Relaxed point defects in Y2WN2 (P4/nmm)

Each is one defect in a periodic cell, named by the atoms that it adds and removes. Nearby atoms may have rearranged, and its site needn't be the most stable one. Unless it was free, the lattice is the bulk crystal's, which may come from another functional.

O in place of one N atom (N31OW16Y32), relaxed in r2SCAN:
80
Lattice="6.8913 6.8913 0 -6.8913 6.8913 0 0 0 12.6144" pbc="T T T"
Y -0.885 2.613 1.212
N -2.581 4.309 1.224
N 0.865 4.291 1.226
Y -4.277 6.005 1.212
Y -0.854 6.036 1.21
Y 2.583 6.036 1.21
O -6.026 7.755 1.22
N -2.599 7.755 1.226
N 0.865 7.755 1.227
N 4.328 7.755 1.226
Y -4.277 9.504 1.212
Y -0.854 9.473 1.21
Y 2.583 9.473 1.21
N -2.58 11.201 1.224
N 0.865 11.218 1.226
Y -0.885 12.896 1.212
Y -2.581 4.309 3.645
Y 0.865 4.307 3.635
Y -2.582 7.755 3.635
Y 0.865 7.754 3.636
Y 4.312 7.755 3.635
Y -2.581 11.2 3.644
Y 0.865 11.201 3.635
Y 0.865 0.863 3.665
N -0.852 2.58 3.66
N -4.31 6.038 3.66
N -0.858 6.032 3.679
N 2.587 6.031 3.679
N -4.31 9.471 3.66
N -0.858 9.477 3.679
N 2.587 9.477 3.679
N -0.853 12.929 3.66
W -0.855 2.583 5.752
W -4.307 6.035 5.752
W -0.859 6.031 5.753
W 2.588 6.031 5.753
W -4.307 9.474 5.752
W -0.859 9.478 5.753
W 2.588 9.478 5.753
W -0.856 12.926 5.752
W 0.864 0.863 6.871
W -2.581 4.309 6.863
W 0.864 4.308 6.863
W 4.31 4.309 6.863
W -2.582 7.754 6.863
W 0.864 7.754 6.862
W 4.311 7.754 6.863
W 0.864 11.201 6.863
N -2.581 4.309 8.941
N 0.864 4.308 8.936
N 4.31 4.309 8.941
N -2.582 7.754 8.936
N 0.864 7.754 8.934
N 4.311 7.754 8.936
N 0.864 11.201 8.936
N 0.864 0.863 8.958
Y -0.86 2.588 8.981
Y 2.589 2.588 8.981
Y -4.302 6.03 8.981
Y -0.858 6.032 8.983
Y 2.587 6.032 8.983
Y 6.031 6.03 8.98
Y -0.858 9.477 8.983
Y 2.587 9.477 8.983
Y 0.865 0.863 11.37
N -0.85 2.578 11.406
Y -2.581 4.309 11.398
Y 0.865 4.31 11.407
N -4.312 6.04 11.407
N -0.859 6.031 11.392
N 2.588 6.031 11.392
Y -2.58 7.755 11.407
Y 0.865 7.754 11.404
Y 4.309 7.755 11.406
N -4.312 9.469 11.407
N -0.859 9.478 11.392
N 2.588 9.478 11.392
Y -2.581 11.2 11.398
Y 0.865 11.199 11.406
N -0.851 12.931 11.406
